Relaxed structures from a DFT study of Cl on O's site in a stack of amorphous HfO2 between Ti3AlC(001) electrodes

They can include metastable forms and reference structures, such as a clean host or a free molecule. Learned potentials proposed many of the starting structures, and made any amorphous part.

A periodic cell (Al24C16ClHf63O125Ti56, net moment 0.9 μB), relaxed in r2SCAN:
285
Lattice="11.7866 0 0 0 11.7866 0 0.6227 -0.4848 26.7096" pbc="T T T"
Al 10.185 2.439 0.028
Al 1.63 10.837 0.044
Al 7.425 11.055 0.002
Al 4.395 2.117 0.052
Al 7.401 5.117 0.216
Al 4.532 7.964 0.161
Ti 8.942 9.564 1.745
Ti 2.971 3.649 1.838
Ti 0.051 6.642 1.796
Ti 5.929 0.692 1.924
Ti 8.92 0.781 1.923
Ti 0.051 3.685 1.921
C 10.362 5.163 1.945
Ti 8.97 6.682 1.907
C 7.455 8.081 1.935
Ti 0.093 9.572 1.949
C 4.467 10.982 1.94
Ti 2.972 0.65 2.003
C 1.527 2.17 1.969
C 7.401 2.194 2.038
C 4.472 5.102 2.016
Ti 2.959 6.521 2.014
Ti 5.988 9.548 1.993
C 10.377 11.04 1.958
Ti 5.905 3.61 2.111
Ti 8.87 3.698 2.107
C 1.538 8.06 2.062
Ti 0.061 0.711 2.187
Ti 5.978 6.58 2.179
Ti 3.058 9.471 2.181
Ti 10.506 5.222 4.046
Al 10.396 8.086 4.017
Ti 7.548 8.195 4.009
Ti 10.259 10.963 4.038
Ti 4.585 11.079 4.042
Al 4.451 2.147 4.076
Ti 7.366 2.07 4.103
Al 10.352 2.224 4.074
Ti 1.59 2.302 4.05
Ti 4.326 5 4.095
Al 1.507 5.096 4.079
Al 7.451 5.101 4.071
Ti 1.423 7.904 4.104
Al 4.484 8.02 4.064
Al 1.523 11 4.068
Al 7.43 11.034 4.05
Ti 5.957 6.565 5.944
Ti 11.793 0.758 6.023
Ti 8.912 6.615 6.025
Ti 3.03 9.49 5.966
Ti 2.98 0.676 6.119
C 1.517 2.175 6.092
Ti 8.922 3.623 6.118
C 10.373 5.141 6.113
C 7.414 8.062 6.073
Ti 5.953 9.535 6.113
Ti 11.83 9.538 6.096
C 4.46 10.983 6.12
C 10.371 11.041 6.107
Ti 8.889 0.722 6.219
C 7.4 2.171 6.18
Ti 5.93 3.618 6.154
C 4.473 5.094 6.182
Ti 2.961 6.515 6.181
C 1.534 8.06 6.179
Ti 8.908 9.54 6.159
Ti 5.875 0.726 6.256
Ti 3.062 3.557 6.335
Ti 11.868 3.689 6.29
Ti 11.847 6.605 6.383
Al 7.387 10.993 7.829
Al 7.429 5.192 7.935
Al 4.546 7.908 7.934
Al 1.487 11.048 7.945
Al 10.254 8.079 8.039
Al 1.661 5.085 8.097
Al 4.388 1.978 8.209
Ti 1.481 2.054 8.152
Al 10.347 2.202 8.183
Ti 10.144 5.189 8.181
Ti 7.396 7.918 8.165
Ti 1.785 8.442 8.2
Ti 4.221 10.794 8.212
Ti 10.384 10.918 8.211
Ti 7.369 2.351 8.259
Ti 4.817 5.049 8.279
O 1.591 5.293 9.919
Hf 11.888 6.901 9.925
O 4.057 1.342 9.994
O 10.483 2.589 10.021
Cl 7.269 11.322 10.043
O 1.2 2.246 10.09
O 10.601 5.314 10.084
O 4.301 10.24 10.124
Hf 3.341 6.594 10.152
O 10.216 10.739 10.208
O 7.178 2.497 10.312
O 7.35 8.148 10.255
O 1.832 8.077 10.521
O 4.709 4.963 10.586
Hf 6.565 6.159 10.684
Hf 11.214 0.663 10.814
Hf 11.947 3.938 10.847
Hf 9.323 8.947 10.802
O 1.361 -0.172 10.964
Hf 2.501 9.979 11.05
Hf 5.786 1.293 11.227
O 4.969 7.503 11.161
Hf 5.844 9.447 11.22
O 8.197 5.184 11.421
O 10.945 7.944 11.432
Hf 2.6 1.636 11.467
O 9.506 1.264 11.793
Hf 8.573 3.068 11.758
O 0.315 5.824 11.996
O 2.052 3.632 12.128
O 4.467 2.512 12.238
O 8.132 10.026 12.17
O 5.504 11.271 12.202
O 10.452 3.912 12.353
Hf 3.971 4.474 12.549
Hf 9.99 5.997 12.468
O 2.985 6.398 12.536
O 8.723 7.604 12.514
O 0.779 1.604 12.638
O 3.849 9.301 12.565
O 3.013 0.018 12.742
O 7.197 1.26 12.692
O 10.998 11.357 12.657
O 1.229 9.53 12.765
Hf 1.024 7.509 12.938
O 6.21 8.577 13.002
Hf 9.012 -0.171 13.096
O 5.579 5.664 13.161
O 7.528 3.572 13.384
Hf 4.54 7.56 13.498
Hf 1.048 11.444 13.502
O 11.156 7.049 14.006
Hf 7.948 8.711 13.991
Hf 4.556 10.92 13.976
Hf 1.089 3.107 14.089
O 9.643 9.915 14.286
O 9.127 5.545 14.386
O 3.035 4.076 14.477
Hf 6.833 1.928 14.611
O 6.939 10.609 14.575
O 8.77 1.067 14.65
Hf 6.977 5.066 14.682
O 2.064 7.644 14.698
O 4.894 0.994 14.785
O 11.251 2.408 14.814
O 2.103 1.621 15.045
O 5.531 3.507 14.982
O 6.932 7.214 15.047
O 4.617 9.069 15.092
O 2.697 10.766 15.161
O 0.734 4.963 15.278
O 11.989 11.207 15.32
O 4.294 6.644 15.418
Hf 10.668 5.906 15.686
Hf 3.873 2.596 15.804
O 8.033 3.218 15.847
Hf 2.561 5.71 15.905
Hf 10.654 9.84 15.991
Hf 9.87 2.003 16.082
Hf 2.817 8.911 16.096
O 8.632 9.001 16.366
O 6.824 0.919 16.526
Hf 7.588 10.835 16.463
O 9.587 -0.265 16.579
O 10.299 4.03 16.683
O 6.615 5.247 16.747
Hf 5.794 7.57 16.736
O 11.129 7.84 16.651
Hf 1.683 0.134 16.791
O 3.494 4.366 17.008
O 9.183 6.289 17.053
O 6.16 9.673 17.248
O 1.312 9.842 17.217
O 2 7.131 17.331
O 11.545 1.082 17.377
O 2.26 2.101 17.459
Hf 8.436 4.446 17.456
O 4.936 2.399 17.633
O 3.655 -0.17 17.66
O 3.949 8.722 17.833
O 4.759 6.416 18.01
O 8.998 1.915 18.066
Hf 9.126 8.01 18.143
O 10.461 9.77 18.17
O 7.142 7.427 18.303
Hf 6.934 1.501 18.424
Hf 5.073 4.439 18.409
Hf 0.485 8.359 18.404
O 7.896 11.417 18.549
Hf 9.935 0.031 18.629
Hf 0.582 2.462 18.735
O 7.029 3.533 18.744
Hf 4.927 10.354 18.729
O 1.659 0.318 19.143
Hf 3.531 1.492 19.063
O 11.838 4.326 19.125
O 8.959 5.002 19.344
Hf 3.344 7.139 19.3
O 10.736 7.268 19.396
O 5.441 0.504 19.502
O 10.904 1.571 19.848
O 3.54 5.205 19.793
O 1.48 7.436 19.892
O 2.061 2.762 20.027
O 8.512 8.574 20.013
O 4.81 2.999 20.114
O 6.098 5.363 20.135
O 0.499 9.707 20.056
O 6.203 9.593 20.189
Hf 10.69 5.354 20.261
Hf 6.747 7.399 20.316
O 3.581 9.982 20.274
O 9.407 -0.359 20.676
Hf 7.664 4.104 20.708
O 4.697 7.636 20.71
O 7.662 1.923 20.762
Hf 1.868 11.001 20.936
O 3.46 0.887 21.127
Hf 9.642 1.549 21.348
O 9.682 3.694 21.442
O 8.076 6.136 21.447
Hf 8.032 10.035 21.353
Hf 4.523 4.792 21.548
Hf 11.633 8.365 21.493
Hf 5.368 1.534 21.593
O 0.847 0.755 21.819
O 11.308 6.251 21.932
Hf 4.839 9.475 21.95
Hf 1.913 2.461 22.001
O 6.19 11.332 22.064
O 6.274 3.503 22.22
O 6.873 8.416 22.274
O 9.834 8.896 22.259
O 3.737 3.143 22.508
O 0.572 3.852 22.599
O 3.043 5.647 22.616
O 1.38 7.72 22.552
O 0.655 10.113 22.595
O 5.656 6.052 22.827
O 3.202 10.568 22.756
O 10.524 1.669 23.101
Hf 7.504 6.607 23.311
O 8.355 10.693 23.282
Hf 1.117 5.837 23.404
O 4.022 8.262 23.356
Hf 10.41 3.818 23.566
O 5.134 1.35 23.662
O 8.407 4.628 23.655
Hf 12.085 0.213 23.767
O 2.164 1.534 23.915
Hf 2.082 9.022 23.913
Hf 6.881 -0.093 24.178
Hf 6.845 3.5 24.285
Hf 4.15 6.434 24.287
Hf 9.675 9.26 24.275
O 5.294 10.51 24.53
Hf 3.659 -0.025 24.597
O 7.728 1.744 24.586
O 4.993 4.443 24.635
O 11.294 5.307 24.589
Hf 3.563 2.989 24.719
O 8.443 7.676 24.68
O 11.371 8.239 24.724
O 10.691 10.92 24.659
O 2.243 4.535 24.845
O 2.191 7.091 24.795
O 1.734 10.892 24.9
O 10.33 3.079 25.363
O 11.94 1.015 25.672
Ti 10.928 4.674 26.533
Al 11.218 7.756 26.499
Ti 1.82 1.514 26.636
Ti 7.88 7.464 26.572
Ti 5.148 10.235 26.565
Ti 11.106 10.982 26.63
Ti 7.96 1.78 26.673
Al 2.094 4.598 26.686
Ti 5.386 4.703 26.659
Ti 2.427 7.626 26.702

A periodic cell (Al24C16ClHf63O125Ti56, net moment 0.8 μB), relaxed in r2SCAN:
285
Lattice="11.7866 0 0 0 11.7866 0 0.6227 -0.4848 26.7096" pbc="T T T"
Ti 7.33 2.241 0.008
Al 10.186 2.423 0.033
Ti 1.825 8.101 0.002
Al 7.438 11.034 0.023
Al 4.4 2.108 0.075
Al 1.648 10.829 0.069
Al 7.408 5.087 0.233
Al 4.552 7.953 0.172
Ti 0.073 6.616 1.81
Ti 8.952 9.55 1.772
Ti 5.95 0.671 1.949
Ti 8.936 0.767 1.941
Ti 2.973 3.644 1.855
Ti 0.053 3.658 1.933
Ti 8.984 6.66 1.916
C 7.471 8.059 1.947
Ti 3.005 0.651 2.047
C 1.541 2.155 1.991
C 4.486 5.08 2.033
C 10.372 5.141 1.954
Ti 2.986 6.513 2.024
Ti 5.999 9.525 2.018
Ti 0.109 9.553 1.969
C 4.486 10.968 1.994
C 10.394 11.023 1.969
C 7.418 2.171 2.104
Ti 5.906 3.573 2.14
Ti 8.873 3.679 2.126
C 1.559 8.046 2.067
Ti 0.083 0.69 2.201
Ti 5.996 6.549 2.191
Ti 3.073 9.465 2.209
Al 10.422 8.058 4.007
Ti 7.546 8.154 4.024
Al 4.473 2.13 4.126
Al 10.349 2.199 4.104
Ti 1.601 2.294 4.072
Ti 4.347 4.975 4.117
Al 1.52 5.084 4.089
Al 7.451 5.06 4.104
Ti 10.512 5.182 4.056
Ti 1.459 7.892 4.108
Al 4.509 8.007 4.085
Al 1.554 11.001 4.091
Al 7.458 11.009 4.069
Ti 10.283 10.972 4.053
Ti 4.639 11.09 4.106
Ti 7.355 2.028 4.186
Ti 11.8 0.741 6.043
Ti 5.98 6.547 5.972
Ti 8.938 6.597 6.015
Ti 3.047 9.501 5.965
Ti 8.957 9.488 6.048
C 1.517 2.156 6.111
Ti 8.899 3.619 6.15
C 10.382 5.122 6.125
C 7.447 8.012 6.106
Ti 6.01 9.51 6.132
Ti 11.859 9.523 6.057
C 10.4 11.007 6.138
Ti 3.032 0.694 6.161
Ti 5.91 3.557 6.243
C 4.491 5.078 6.199
Ti 2.997 6.521 6.187
C 1.563 8.05 6.179
C 4.51 10.96 6.204
Ti 8.913 0.663 6.294
C 7.427 2.114 6.294
Ti 3.005 3.605 6.33
Ti 11.85 3.66 6.307
Ti 5.963 0.638 6.417
Ti 11.87 6.587 6.361
Al 1.493 11.058 7.934
Al 7.437 5.214 7.959
Al 4.583 7.89 7.952
Al 10.278 8.097 7.978
Al 1.659 5.116 8.105
Al 7.758 10.571 8.132
Ti 1.426 2.063 8.173
Al 4.227 2.157 8.244
Al 10.334 2.227 8.227
Ti 10.156 5.192 8.189
Ti 7.475 7.963 8.236
Ti 1.785 8.46 8.188
Ti 4.824 5.081 8.301
Ti 4.13 10.682 8.251
Ti 10.452 10.886 8.253
Ti 7.412 2.498 8.364
Cl 6.214 0.29 9.048
O 1.592 5.347 9.923
Hf 11.892 6.96 9.917
O 3.981 1.57 10.012
O 1.145 2.311 10.103
O 10.434 2.692 10.099
O 10.592 5.382 10.101
O 4.228 10.128 10.143
Hf 3.34 6.649 10.17
O 10.321 10.787 10.234
O 7.402 7.926 10.329
O 7.172 2.615 10.443
O 1.825 8.127 10.54
O 4.599 4.962 10.607
Hf 6.523 6.108 10.736
Hf 9.257 9.055 10.72
Hf 11.17 0.747 10.888
Hf 11.966 4.027 10.873
O 1.313 -0.107 10.952
Hf 5.973 9.474 11.009
Hf 2.456 10.032 11.11
O 4.982 7.547 11.181
Hf 5.749 1.418 11.322
O 10.857 7.972 11.351
Hf 2.547 1.684 11.472
O 8.24 5.29 11.475
Hf 8.696 3.211 11.723
O 9.382 1.308 11.788
O 7.98 10.267 11.783
O 0.342 5.95 11.975
O 5.425 11.278 11.999
O 2.012 3.691 12.138
O 4.403 2.541 12.33
O 10.536 4.033 12.425
Hf 10.004 6.166 12.432
O 8.724 7.778 12.54
O 0.721 1.665 12.63
Hf 3.93 4.524 12.584
O 3.002 6.448 12.6
O 2.958 0.017 12.712
O 3.672 9.273 12.684
O 10.917 11.48 12.721
O 7.059 1.142 12.795
O 1.101 9.601 12.768
O 6.198 8.775 12.907
Hf 1.07 7.582 12.972
Hf 8.857 -0.14 13.068
O 5.626 5.671 13.068
O 7.566 3.531 13.346
Hf 4.625 7.627 13.471
Hf 0.979 11.507 13.528
Hf 4.537 10.918 13.874
O 11.143 7.124 13.988
Hf 7.861 8.73 14.019
Hf 1.038 3.155 14.092
O 9.564 9.929 14.188
O 9.079 5.645 14.364
O 2.99 4.099 14.493
O 6.998 10.671 14.505
O 8.749 1.117 14.638
Hf 6.794 1.934 14.634
Hf 6.995 5.06 14.608
O 4.854 0.983 14.776
O 11.252 2.386 14.849
O 1.954 7.684 14.779
O 5.501 3.533 14.94
O 6.786 7.245 14.929
O 2.072 1.636 15.003
O 4.658 9.127 15.068
O 2.706 10.784 15.162
O 0.697 5 15.268
O 4.224 6.719 15.41
O 11.985 11.143 15.352
Hf 10.642 5.955 15.655
Hf 3.834 2.596 15.781
O 7.99 3.255 15.843
Hf 2.528 5.735 15.917
Hf 10.577 9.814 15.9
Hf 9.828 2.032 16.077
Hf 2.863 8.926 16.08
O 8.585 8.981 16.305
O 9.559 -0.279 16.541
O 6.797 0.929 16.527
Hf 7.564 10.856 16.453
O 10.244 4.077 16.631
O 11.134 7.872 16.618
O 6.634 5.345 16.654
Hf 1.687 0.097 16.798
Hf 5.786 7.531 16.751
O 3.46 4.366 17.005
O 9.184 6.34 17.048
O 6.177 9.663 17.238
O 1.414 9.839 17.277
O 11.532 1.06 17.376
O 2.263 2.067 17.439
Hf 8.397 4.513 17.423
O 2.003 7.122 17.376
O 4.91 2.396 17.624
O 3.67 -0.193 17.679
O 4.002 8.685 17.824
O 4.75 6.375 18.014
O 8.99 1.902 18.054
Hf 9.122 8.039 18.148
O 10.45 9.771 18.12
O 7.137 7.422 18.317
Hf 6.928 1.514 18.431
Hf 5.008 4.406 18.441
Hf 0.489 8.38 18.384
O 7.886 11.415 18.518
Hf 9.93 0.024 18.601
Hf 0.586 2.428 18.733
O 7.002 3.56 18.701
Hf 4.947 10.336 18.729
O 1.659 0.311 19.144
Hf 3.533 1.46 19.058
O 11.822 4.291 19.105
O 8.948 4.999 19.325
Hf 3.331 7.134 19.298
O 10.733 7.259 19.364
O 5.449 0.497 19.506
O 10.903 1.549 19.842
O 3.519 5.198 19.817
O 1.473 7.467 19.906
O 2.068 2.746 20.02
O 8.52 8.564 20.022
O 4.807 2.987 20.115
O 6.083 5.355 20.143
O 0.47 9.72 20.05
Hf 10.687 5.345 20.234
O 6.215 9.587 20.2
Hf 6.747 7.386 20.332
O 3.583 9.969 20.267
O 9.382 -0.364 20.656
O 7.653 1.925 20.717
Hf 7.656 4.101 20.687
O 4.697 7.631 20.707
Hf 1.867 10.987 20.937
O 3.464 0.872 21.128
Hf 9.635 1.543 21.332
O 9.674 3.685 21.43
Hf 8.043 10.017 21.374
O 8.074 6.116 21.451
Hf 11.65 8.35 21.483
Hf 5.365 1.522 21.601
Hf 4.526 4.784 21.569
O 0.85 0.742 21.819
O 11.323 6.231 21.905
Hf 4.839 9.464 21.946
Hf 1.917 2.447 21.997
O 6.193 11.322 22.083
O 6.282 3.487 22.219
O 6.879 8.398 22.282
O 9.851 8.884 22.264
O 3.743 3.126 22.512
O 0.576 3.834 22.605
O 3.05 5.633 22.638
O 1.38 7.704 22.567
O 0.669 10.097 22.595
O 5.659 6.044 22.831
O 3.213 10.558 22.76
O 10.514 1.653 23.089
Hf 7.513 6.582 23.326
O 8.364 10.674 23.298
Hf 1.118 5.819 23.414
O 4.031 8.256 23.363
Hf 10.408 3.803 23.564
O 5.156 1.352 23.677
O 8.401 4.602 23.671
Hf 12.09 0.202 23.771
O 2.177 1.516 23.905
Hf 2.09 9.008 23.923
Hf 6.893 -0.108 24.195
Hf 6.838 3.459 24.296
Hf 4.167 6.432 24.301
Hf 9.693 9.239 24.284
Hf 3.66 -0.037 24.611
O 7.742 1.719 24.627
O 4.992 4.431 24.641
O 11.283 5.303 24.582
O 5.303 10.514 24.573
Hf 3.562 2.974 24.727
O 8.46 7.654 24.686
O 11.391 8.229 24.744
O 10.703 10.905 24.669
O 2.203 7.073 24.806
O 2.227 4.504 24.858
O 1.739 10.876 24.904
O 10.356 3.067 25.363
O 11.952 1.006 25.675
Ti 10.937 4.658 26.539
Al 11.231 7.738 26.515
Ti 7.899 7.448 26.584
Ti 5.154 10.234 26.606
Ti 11.135 10.968 26.642
Ti 1.825 1.494 26.659
Al 2.099 4.582 26.699
Ti 5.394 4.677 26.669
